Relaxed surfaces of Ti5PS4 (P-6m2)

Miller indices refer to the conventional cell with roughly a = 3.3 Å, c = 15.9 Å. A slab's termination, or an adsorbate's site, needn't be the most stable one. Unless it was free, the lattice is the bulk crystal's, which may come from another functional.

A (10-13) slab (5 P, 20 S and 25 Ti atoms), relaxed in PBEsol with the first 18 atoms held:
50
Lattice="3.2334 0 0 1.6167 18.0697 0 0 0 26.6827" pbc="T T F"
Ti 1.617 8.6 11.31
S 3.233 6.755 11.395
Ti 3.233 15.585 11.815
P 1.617 13.73 11.895
Ti 3.233 4.479 12.308
S 1.617 2.636 12.395
Ti 1.617 11.442 12.802
S 3.233 9.567 12.872
Ti 1.617 0.357 13.307
S 1.617 16.591 13.397
Ti 3.233 7.298 13.789
S 1.617 5.453 13.874
Ti 1.617 14.283 14.294
P 3.233 12.429 14.374
Ti 1.617 3.177 14.788
S 3.233 1.334 14.874
Ti 3.233 10.14 15.281
S 1.617 8.266 15.351
S 1.617 5.103 7.409
Ti 3.233 6.837 7.585
S 3.233 12.031 7.826
Ti 1.617 13.748 8.108
S 3.233 1.112 8.384
Ti 1.617 2.878 8.505
S 1.617 8.053 8.9
Ti 3.233 9.86 8.921
P 3.233 15.12 9.303
Ti 1.617 16.929 9.433
Ti 1.617 5.755 9.808
S 3.233 3.898 9.954
Ti 3.233 12.729 10.264
S 1.617 10.835 10.414
Ti 3.233 1.653 10.814
S 3.233 17.869 10.952
S 3.233 15.291 15.823
Ti 1.617 17.154 15.81
S 3.233 4.162 16.277
Ti 1.617 6.021 16.29
P 1.617 11.155 16.785
Ti 3.233 13.041 16.807
Ti 3.233 1.926 17.276
S 1.617 0.033 17.439
Ti 1.617 8.91 17.798
S 3.233 6.962 17.915
Ti 3.233 15.809 18.079
Ti 3.233 4.683 18.529
S 1.617 14.059 18.507
S 1.617 2.968 18.874
Ti 1.617 11.682 19.065
P 3.233 10.004 19.298

A (10-13) slab (5 P, 20 S and 25 Ti atoms), relaxed in PBEsol with the first 18 atoms held:
50
Lattice="3.2334 0 0 1.6167 18.0697 0 0 0 26.6893" pbc="T T F"
Ti 1.617 14.283 11.321
P 3.233 12.429 11.402
Ti 1.617 3.177 11.815
S 3.233 1.334 11.902
Ti 3.233 10.14 12.308
S 1.617 8.266 12.379
Ti 1.617 17.125 12.814
S 3.233 15.29 12.904
Ti 1.617 5.996 13.295
S 3.233 4.151 13.381
Ti 3.233 12.982 13.801
P 1.617 11.127 13.881
Ti 3.233 1.875 14.294
S 1.617 0.033 14.381
Ti 1.617 8.838 14.788
S 3.233 6.964 14.858
Ti 3.233 15.823 15.293
S 1.617 13.988 15.383
S 1.617 10.671 7.371
Ti 3.233 12.393 7.625
S 3.233 17.817 7.902
Ti 3.233 1.482 8.066
S 3.233 6.722 8.371
Ti 1.617 8.48 8.508
P 1.617 13.779 8.801
Ti 3.233 15.582 8.962
S 1.617 2.663 9.407
Ti 3.233 4.479 9.393
Ti 1.617 11.395 9.786
S 3.233 9.52 9.942
Ti 1.617 0.365 10.309
S 1.617 16.56 10.46
Ti 3.233 7.274 10.803
S 1.617 5.422 10.917
S 1.617 2.859 15.811
Ti 3.233 4.716 15.806
P 3.233 9.838 16.294
Ti 1.617 11.728 16.309
Ti 1.617 0.619 16.795
S 1.617 16.826 16.779
Ti 3.233 7.592 17.303
S 1.617 5.648 17.432
Ti 1.617 14.594 17.773
S 3.233 12.707 17.968
Ti 1.617 3.373 18.077
S 3.233 1.627 18.466
Ti 3.233 10.364 18.575
P 1.617 8.688 18.8
Ti 1.617 17.368 19.018
S 3.233 15.665 19.367

A (10-15) slab (5 P, 20 S and 25 Ti atoms), relaxed in PBEsol with the first 10 atoms held:
50
Lattice="3.2334 0 0 1.6167 21.2596 0 0 0 23.511" pbc="T T F"
S 3.233 1.069 11.579
S 1.617 5.304 11.564
P 3.233 9.58 11.585
S 1.617 13.856 11.606
S 3.233 18.091 11.591
Ti 1.617 2.883 11.927
Ti 3.233 7.143 11.933
Ti 1.617 11.403 11.94
Ti 3.233 15.662 11.947
Ti 1.617 19.903 11.937
S 1.617 0.535 7.328
S 3.233 4.771 7.322
S 1.617 9.011 7.317
P 3.233 13.289 7.311
S 1.617 17.577 7.338
Ti 3.233 2.255 7.833
Ti 1.617 6.491 7.822
Ti 3.233 10.766 7.782
Ti 1.617 15.027 7.802
Ti 3.233 19.287 7.838
S 1.617 2.897 9.486
S 3.233 7.132 9.478
P 1.617 11.409 9.477
S 3.233 15.688 9.502
S 1.617 19.923 9.498
Ti 1.617 0.495 9.8
Ti 3.233 4.729 9.794
Ti 1.617 8.975 9.809
Ti 3.233 13.263 9.806
Ti 1.617 17.521 9.813
S 3.233 3.495 13.636
P 1.617 7.786 13.633
S 3.233 20.509 13.65
S 3.233 12.035 13.663
S 1.617 16.273 13.662
Ti 3.233 1.072 14.077
Ti 1.617 5.33 14.115
Ti 3.233 9.611 14.121
Ti 1.617 13.858 14.103
Ti 3.233 18.094 14.088
S 1.617 1.666 15.928
Ti 1.617 7.747 15.946
S 1.617 18.691 15.948
Ti 3.233 3.501 15.951
P 3.233 5.917 16.005
S 1.617 10.213 16.002
Ti 3.233 12.041 15.968
S 3.233 14.456 15.963
Ti 1.617 16.278 15.977
Ti 3.233 20.508 15.966

A (10-12) slab (4 P, 16 S and 20 Ti atoms), relaxed in PBEsol with the first 14 atoms held:
40
Lattice="3.2334 0 0 0 16.9502 0 0 0 25.0875" pbc="T T F"
S 1.617 11.741 10.858
Ti 1.617 6.625 11.045
S 0 4.815 11.4
Ti 0 16.615 11.575
P 1.617 14.791 11.926
Ti 1.617 9.63 12.097
S 0 7.818 12.452
Ti 0 2.694 12.636
S 1.617 0.891 12.994
Ti 1.617 12.66 13.158
S 0 10.816 13.501
Ti 0 5.7 13.688
S 1.617 3.89 14.043
Ti 1.617 15.689 14.218
Ti 0 4.43 7.575
S 1.617 2.683 7.669
S 0 12.54 8.138
Ti 1.617 14.275 8.147
Ti 0 7.488 8.507
S 1.617 5.738 8.774
Ti 1.617 0.635 9.039
P 0 15.779 9.154
Ti 0 10.547 9.525
S 1.617 8.748 9.798
Ti 1.617 3.62 9.974
S 0 1.792 10.392
Ti 0 13.572 10.455
P 0 13.837 14.528
Ti 0 8.723 14.759
S 1.617 6.88 15.016
Ti 1.617 1.8 15.282
S 0 16.902 15.719
Ti 0 11.77 15.84
S 1.617 9.875 16.234
Ti 1.617 4.803 16.314
S 0 3.001 16.706
Ti 0 14.701 16.703
Ti 1.617 7.709 17.174
P 1.617 13.072 17.159
S 0 6.077 17.759

A (20-25) slab (8 P, 32 S and 40 Ti atoms), relaxed in PBEsol with the first 40 atoms held:
80
Lattice="3.2334 0 0 1.6167 34.9256 0 0 0 23.9113" pbc="T T F"
Ti 3.233 2.166 9.928
Ti 1.617 9.123 9.915
Ti 3.233 16.127 9.924
Ti 1.617 23.107 9.921
Ti 3.233 30.088 9.919
S 1.617 0.341 10.148
S 3.233 7.289 10.132
P 1.617 14.282 10.135
S 3.233 21.276 10.139
S 1.617 28.223 10.122
Ti 3.233 5.083 11.204
Ti 1.617 12.064 11.202
Ti 3.233 19.067 11.21
Ti 1.617 26.025 11.198
Ti 3.233 33.028 11.206
S 1.617 3.252 11.422
S 3.233 10.199 11.405
S 1.617 17.243 11.431
S 3.233 24.19 11.414
P 1.617 31.184 11.418
Ti 1.617 1.043 12.493
Ti 3.233 8 12.481
Ti 1.617 15.004 12.489
Ti 3.233 21.985 12.487
Ti 1.617 28.965 12.485
S 1.617 6.166 12.697
P 3.233 13.16 12.701
S 1.617 20.153 12.704
S 3.233 27.101 12.688
S 1.617 34.144 12.713
Ti 1.617 3.961 13.769
Ti 3.233 10.941 13.767
Ti 1.617 17.945 13.776
Ti 3.233 24.902 13.763
Ti 1.617 31.906 13.772
S 3.233 2.129 13.987
S 1.617 9.077 13.97
S 3.233 16.12 13.996
S 1.617 23.068 13.98
P 3.233 30.061 13.983
S 3.233 1.409 7.541
S 1.617 8.321 7.529
P 3.233 15.321 7.485
S 1.617 22.336 7.534
S 3.233 29.23 7.508
Ti 1.617 3.149 7.591
Ti 3.233 10.049 7.589
Ti 1.617 17.064 7.585
Ti 3.233 24.077 7.592
Ti 1.617 30.953 7.635
Ti 1.617 6.192 8.713
Ti 3.233 13.196 8.695
Ti 1.617 20.202 8.72
Ti 3.233 27.12 8.713
P 3.233 32.374 8.749
Ti 1.617 34.183 8.74
S 1.617 11.348 8.808
S 3.233 18.403 8.84
S 3.233 4.392 8.862
S 1.617 25.325 8.858
Ti 1.617 6.917 15.075
Ti 3.233 13.901 15.085
Ti 1.617 20.899 15.073
Ti 3.233 27.876 15.095
Ti 1.617 34.878 15.079
S 3.233 5.036 15.33
S 3.233 19.028 15.344
S 1.617 25.952 15.328
P 1.617 12.038 15.369
S 3.233 33.012 15.381
Ti 1.617 9.795 16.138
Ti 3.233 2.816 16.179
Ti 3.233 16.805 16.182
Ti 1.617 23.74 16.169
Ti 3.233 30.741 16.21
P 1.617 29.075 16.516
S 1.617 1.121 16.608
S 3.233 8.073 16.61
S 1.617 15.138 16.622
S 3.233 22.046 16.615

A (1 1 -2 10) slab (10 P, 40 S and 50 Ti atoms), relaxed in PBEsol:
100
Lattice="5.6004 0 0 0 22.7445 0 0 0 24.9797" pbc="T T F"
S 1.931 9.143 7.195
P 1.881 13.729 7.152
S 1.868 0.019 7.27
S 1.892 4.56 7.255
S 1.84 18.254 7.25
Ti 2.699 11.42 7.52
Ti 2.729 2.212 7.592
Ti 2.708 6.784 7.575
Ti 2.693 15.903 7.554
Ti 2.719 20.428 7.584
S 4.737 3.241 8.423
S 4.731 7.746 8.394
P 4.725 12.34 8.38
S 4.694 16.947 8.435
S 4.721 21.47 8.425
Ti 0.052 0.992 8.612
Ti 0.06 5.503 8.595
Ti 0.018 10.04 8.561
Ti 0.019 14.656 8.564
Ti 0.033 19.216 8.601
Ti 2.806 13.552 9.546
Ti 2.828 4.415 9.597
Ti 2.83 8.955 9.57
Ti 2.796 18.105 9.595
Ti 2.812 22.632 9.607
S 1.858 2.147 9.721
S 1.865 6.667 9.706
P 1.852 11.221 9.681
S 1.836 15.819 9.693
S 1.842 20.364 9.712
Ti 5.597 12.398 10.741
S 4.651 0.991 10.807
Ti 5.582 3.262 10.781
S 4.673 5.521 10.792
Ti 0.005 7.815 10.774
P 4.683 10.107 10.775
S 4.65 14.672 10.78
Ti 5.56 16.947 10.763
S 4.638 19.205 10.796
Ti 5.562 21.477 10.777
S 1.885 4.384 11.916
Ti 2.82 6.675 11.945
P 1.892 8.961 11.898
Ti 2.821 11.243 11.927
S 1.874 13.532 11.91
Ti 2.798 15.792 11.929
S 1.856 18.06 11.914
Ti 2.788 20.326 11.945
S 1.86 22.596 11.924
Ti 2.802 2.113 11.957
Ti 0.02 10.085 13.035
Ti 0.002 14.647 13.023
Ti 5.588 19.179 13.035
Ti 5.598 0.968 13.051
S 4.675 3.228 13.07
Ti 0.021 5.517 13.052
P 4.692 7.8 13.081
S 4.685 12.376 13.064
S 4.66 16.909 13.055
S 4.656 21.444 13.066
S 1.85 2.088 14.2
Ti 2.796 4.362 14.239
P 1.883 6.653 14.204
Ti 2.806 8.945 14.206
S 1.873 11.239 14.188
Ti 2.782 13.498 14.199
S 1.851 15.769 14.173
Ti 2.762 18.028 14.203
S 1.838 20.3 14.184
Ti 2.76 22.558 14.217
S 4.636 0.941 15.287
P 4.652 5.539 15.299
S 4.665 10.093 15.274
S 4.658 14.614 15.259
S 4.642 19.141 15.268
Ti 0.006 3.209 15.434
Ti 0.03 7.806 15.409
Ti 0.028 12.345 15.382
Ti 0.011 16.872 15.373
Ti 5.596 21.399 15.384
Ti 2.819 2.104 16.416
Ti 2.818 6.72 16.419
Ti 2.86 11.257 16.384
Ti 2.853 15.768 16.368
Ti 2.833 20.289 16.378
S 1.894 22.558 16.545
P 1.925 4.42 16.6
S 1.931 9.014 16.586
S 1.937 13.52 16.557
S 1.921 18.035 16.555
Ti 5.493 0.857 17.426
Ti 5.508 9.977 17.405
Ti 5.53 14.548 17.388
Ti 5.519 19.076 17.395
Ti 5.5 5.34 17.459
S 4.692 12.2 17.725
S 4.668 16.741 17.71
S 4.64 21.251 17.73
P 4.682 3.031 17.828
S 4.731 7.617 17.785

A (10-11) slab (4 P, 16 S and 20 Ti atoms), relaxed in PBEsol with the first 14 atoms held:
40
Lattice="3.2334 0 0 1.6167 16.2414 0 0 0 25.8223" pbc="T T F"
Ti 1.617 10.533 11.206
S 3.233 5.669 11.302
Ti 1.617 13.695 11.76
S 3.233 8.802 11.851
Ti 3.233 0.615 12.313
S 3.233 11.932 12.399
Ti 3.233 3.777 12.867
P 3.233 15.115 12.956
Ti 3.233 6.914 13.416
S 1.617 2.057 13.513
Ti 3.233 10.05 13.965
S 1.617 5.186 14.061
Ti 3.233 13.212 14.518
S 1.617 8.32 14.609
Ti 3.233 4.67 7.587
S 1.617 2.962 7.961
Ti 3.233 7.853 8.007
Ti 3.233 10.993 8.545
S 1.617 6.161 8.552
S 1.617 9.281 9.095
Ti 3.233 14.082 9.131
Ti 1.617 1.172 9.642
S 1.617 12.388 9.669
Ti 1.617 4.261 10.084
P 1.617 15.623 10.084
Ti 1.617 7.396 10.66
S 3.233 2.523 10.794
Ti 1.617 0.161 15.069
S 1.617 11.453 15.157
Ti 1.617 3.319 15.625
P 1.617 14.605 15.67
Ti 1.617 6.447 16.163
S 3.233 1.57 16.364
Ti 1.617 9.586 16.721
S 3.233 4.712 16.825
Ti 1.617 12.746 17.297
S 3.233 7.84 17.376
Ti 1.617 15.786 17.687
S 3.233 10.97 17.932
P 3.233 14.265 18.405

A (20-23) slab (8 P, 32 S and 40 Ti atoms), relaxed in PBEsol with the first 32 atoms held:
80
Lattice="3.2334 0 0 1.6167 33.0809 0 0 0 26.5679" pbc="T T F"
Ti 1.617 30.106 11.137
S 3.233 5.25 11.366
Ti 3.233 20.131 11.413
S 3.233 28.296 11.626
Ti 1.617 10.106 11.676
S 1.617 18.362 11.913
Ti 3.233 0.13 11.952
S 3.233 8.327 12.174
Ti 3.233 23.211 12.221
P 3.233 31.422 12.447
Ti 1.617 13.21 12.491
S 1.617 21.435 12.72
Ti 3.233 3.235 12.767
S 3.233 11.4 12.981
Ti 3.233 26.291 13.03
S 1.617 1.466 13.268
Ti 1.617 16.315 13.306
S 1.617 24.512 13.528
Ti 3.233 6.315 13.575
P 3.233 14.526 13.801
Ti 3.233 29.395 13.845
S 1.617 4.539 14.074
Ti 1.617 19.42 14.121
S 1.617 27.585 14.335
Ti 3.233 9.395 14.384
S 3.233 17.651 14.622
Ti 3.233 32.5 14.66
S 1.617 7.616 14.882
Ti 1.617 22.5 14.93
Ti 3.233 12.499 15.199
P 1.617 30.711 15.155
S 3.233 20.724 15.428
Ti 3.233 4.559 7.585
S 1.617 2.826 7.817
Ti 3.233 7.701 8.265
S 1.617 5.969 8.665
Ti 3.233 30.611 8.749
Ti 1.617 20.76 8.937
S 1.617 28.89 8.884
Ti 3.233 10.786 9.061
S 3.233 19.028 9.164
Ti 1.617 0.896 9.35
S 1.617 9.034 9.468
Ti 1.617 23.866 9.623
P 1.617 32.189 9.621
Ti 3.233 13.816 9.902
Ti 1.617 3.948 10.037
S 3.233 22.145 10.038
S 1.617 12.083 10.298
Ti 1.617 26.999 10.399
S 3.233 2.159 10.602
Ti 3.233 17.091 10.674
S 3.233 25.228 10.809
Ti 1.617 7.025 10.869
P 1.617 15.272 10.982
Ti 1.617 2.546 15.476
S 1.617 10.693 15.689
Ti 1.617 25.6 15.756
Ti 3.233 15.637 16.017
S 3.233 0.742 16.066
S 3.233 23.784 16.158
Ti 1.617 5.619 16.274
P 1.617 13.794 16.461
Ti 1.617 28.728 16.591
S 3.233 3.835 16.791
Ti 3.233 18.745 16.833
Ti 1.617 8.703 17.093
S 3.233 26.869 17.134
Ti 1.617 31.724 17.252
S 1.617 16.94 17.421
S 3.233 6.908 17.599
Ti 3.233 21.819 17.618
P 3.233 30.126 17.811
Ti 1.617 11.805 17.929
S 1.617 20.057 18.154
Ti 3.233 24.785 18.243
S 3.233 9.982 18.415
Ti 1.617 14.806 18.567
S 1.617 23.206 18.956
P 3.233 13.23 19.159
